Relaxed structures: P63/mmc Ru(0001) on P63/mmc La(0001)

13 cells of Ru(0001) on 7 of La(0001), with [2-750] along [5-4-10]; the film is strained by +2.0% and +2.0% in the plane and −0.8% along its normal. The learned potential PET-MAD placed the film on the substrate, for up to three pairs of terminations. DFT then relaxed up to 6 Å on each side of the interface, with the rest of the substrate held and the rest of the film rigid, and the same atoms of each slab alone.

The interface (La28Ru78), relaxed in r2SCAN+rVV10:
106
Lattice="-1.8751 9.7435 0 -7.5005 -6.4957 0 0 0 34.56" pbc="T T F"
La -7.496 -4.337 6.538
La -5.621 -1.089 6.538
La -1.871 -1.089 6.538
La -7.496 2.159 6.538
La -3.746 2.159 6.538
La -5.621 5.407 6.538
La -1.871 5.407 6.538
La -5.613 -3.259 9.307
La -7.489 -0.012 9.307
La -3.738 -0.012 9.307
La -9.364 3.236 9.307
La -5.613 3.236 9.307
La -1.863 3.236 9.307
La -3.738 6.484 9.307
La -5.308 5.507 12.243
La -7.259 -4.267 12.293
La -1.628 -0.999 12.312
La -7.144 2.29 12.275
La -3.459 2.33 12.345
La -1.581 5.547 12.287
La -5.341 -0.995 12.362
La -6.466 0.535 15.323
La -2.735 0.554 15.345
La -8.339 3.697 15.306
La -4.609 3.798 15.348
La -4.555 -2.754 15.362
La -0.83 3.785 15.351
La -2.746 7.099 15.433
Ru -3.88 -0.78 17.703
Ru -6.583 -0.565 17.749
Ru -2.261 1.529 17.745
Ru -4.981 1.731 17.729
Ru -7.755 1.966 17.706
Ru -3.38 3.981 17.736
Ru -6.189 4.237 17.717
Ru -1.768 6.185 17.732
Ru -4.578 6.432 17.715
Ru -2.972 8.765 17.712
Ru -7.037 -5.25 17.753
Ru -5.481 -3.042 17.763
Ru -8.17 -2.773 17.859
Ru -5.571 -4.612 19.842
Ru -3.985 -2.347 19.801
Ru -2.418 -0.107 19.796
Ru -5.147 0.15 19.815
Ru -7.893 0.404 19.823
Ru -3.576 2.39 19.826
Ru -6.306 2.639 19.803
Ru -9.042 2.881 19.811
Ru -4.73 4.889 19.807
Ru -3.137 7.14 19.788
Ru -6.719 -2.095 19.878
Ru -0.828 2.121 19.872
Ru -2.003 4.656 19.86
Ru -7.022 -5.267 21.913
Ru -5.428 -3.018 21.915
Ru -8.184 -2.758 21.921
Ru -3.846 -0.763 21.9
Ru -6.59 -0.497 21.915
Ru -2.281 1.479 21.911
Ru -5.012 1.738 21.907
Ru -7.744 1.989 21.905
Ru -3.43 3.987 21.911
Ru -6.157 4.229 21.909
Ru -1.83 6.245 21.905
Ru -4.572 6.482 21.897
Ru -2.994 8.736 21.893
Ru -5.588 -4.605 24.028
Ru -4.001 -2.356 24.028
Ru -6.742 -2.106 24.028
Ru -2.414 -0.108 24.028
Ru -5.155 0.142 24.028
Ru -7.896 0.392 24.028
Ru -0.828 2.141 24.028
Ru -3.568 2.39 24.028
Ru -6.309 2.64 24.028
Ru -9.05 2.89 24.028
Ru -1.982 4.639 24.028
Ru -4.722 4.889 24.028
Ru -3.136 7.137 24.028
Ru -7.029 -5.27 26.16
Ru -5.443 -3.021 26.16
Ru -8.183 -2.772 26.16
Ru -3.856 -0.773 26.16
Ru -6.596 -0.523 26.16
Ru -2.269 1.476 26.16
Ru -5.01 1.725 26.16
Ru -7.75 1.975 26.16
Ru -3.423 3.974 26.16
Ru -6.164 4.224 26.16
Ru -1.837 6.222 26.16
Ru -4.577 6.472 26.16
Ru -2.99 8.721 26.16
Ru -5.587 -4.605 28.191
Ru -4 -2.356 28.191
Ru -6.741 -2.106 28.191
Ru -2.414 -0.108 28.191
Ru -5.154 0.142 28.191
Ru -7.895 0.392 28.191
Ru -0.827 2.141 28.191
Ru -3.568 2.391 28.191
Ru -6.308 2.641 28.191
Ru -9.049 2.89 28.191
Ru -1.981 4.639 28.191
Ru -4.722 4.889 28.191
Ru -3.135 7.138 28.191

The strained slab of P63/mmc Ru(0001) alone (Ru78), relaxed in r2SCAN+rVV10:
78
Lattice="-1.8751 9.7435 0 -7.5005 -6.4957 0 0 0 24" pbc="T T F"
Ru -7.033 -5.259 6.814
Ru -5.446 -3.01 6.814
Ru -8.187 -2.76 6.814
Ru -3.859 -0.762 6.814
Ru -6.601 -0.512 6.814
Ru -2.273 1.486 6.814
Ru -5.014 1.737 6.814
Ru -7.754 1.986 6.814
Ru -3.427 3.985 6.814
Ru -6.167 4.235 6.814
Ru -1.839 6.234 6.814
Ru -4.581 6.483 6.814
Ru -2.995 8.733 6.814
Ru -5.593 -4.595 8.825
Ru -4.006 -2.346 8.825
Ru -6.747 -2.096 8.825
Ru -2.42 -0.098 8.825
Ru -5.16 0.153 8.825
Ru -7.901 0.402 8.825
Ru -0.833 2.151 8.825
Ru -3.574 2.401 8.825
Ru -6.314 2.651 8.825
Ru -9.055 2.9 8.825
Ru -1.987 4.649 8.825
Ru -4.728 4.899 8.825
Ru -3.141 7.148 8.825
Ru -7.03 -5.247 10.931
Ru -5.443 -2.998 10.931
Ru -8.184 -2.748 10.931
Ru -3.857 -0.75 10.931
Ru -6.597 -0.5 10.931
Ru -2.27 1.499 10.931
Ru -5.01 1.749 10.931
Ru -7.751 1.998 10.931
Ru -3.424 3.997 10.931
Ru -6.165 4.247 10.931
Ru -1.837 6.246 10.931
Ru -4.578 6.495 10.931
Ru -2.991 8.744 10.931
Ru -5.591 -4.596 13.047
Ru -4.005 -2.347 13.047
Ru -6.745 -2.097 13.047
Ru -2.418 -0.098 13.047
Ru -5.159 0.151 13.047
Ru -7.899 0.401 13.047
Ru -0.831 2.15 13.047
Ru -3.572 2.4 13.047
Ru -6.313 2.65 13.047
Ru -9.053 2.9 13.047
Ru -1.985 4.648 13.047
Ru -4.726 4.898 13.047
Ru -3.139 7.147 13.047
Ru -7.033 -5.261 15.179
Ru -5.446 -3.012 15.179
Ru -8.187 -2.762 15.179
Ru -3.86 -0.764 15.179
Ru -6.6 -0.514 15.179
Ru -2.273 1.485 15.179
Ru -5.013 1.735 15.179
Ru -7.754 1.984 15.179
Ru -3.427 3.983 15.179
Ru -6.167 4.233 15.179
Ru -1.84 6.232 15.179
Ru -4.581 6.481 15.179
Ru -2.994 8.73 15.179
Ru -5.591 -4.595 17.21
Ru -4.004 -2.347 17.21
Ru -6.745 -2.097 17.21
Ru -2.417 -0.098 17.21
Ru -5.158 0.152 17.21
Ru -7.899 0.401 17.21
Ru -0.831 2.15 17.21
Ru -3.571 2.4 17.21
Ru -6.312 2.65 17.21
Ru -9.052 2.9 17.21
Ru -1.985 4.649 17.21
Ru -4.725 4.898 17.21
Ru -3.139 7.147 17.21
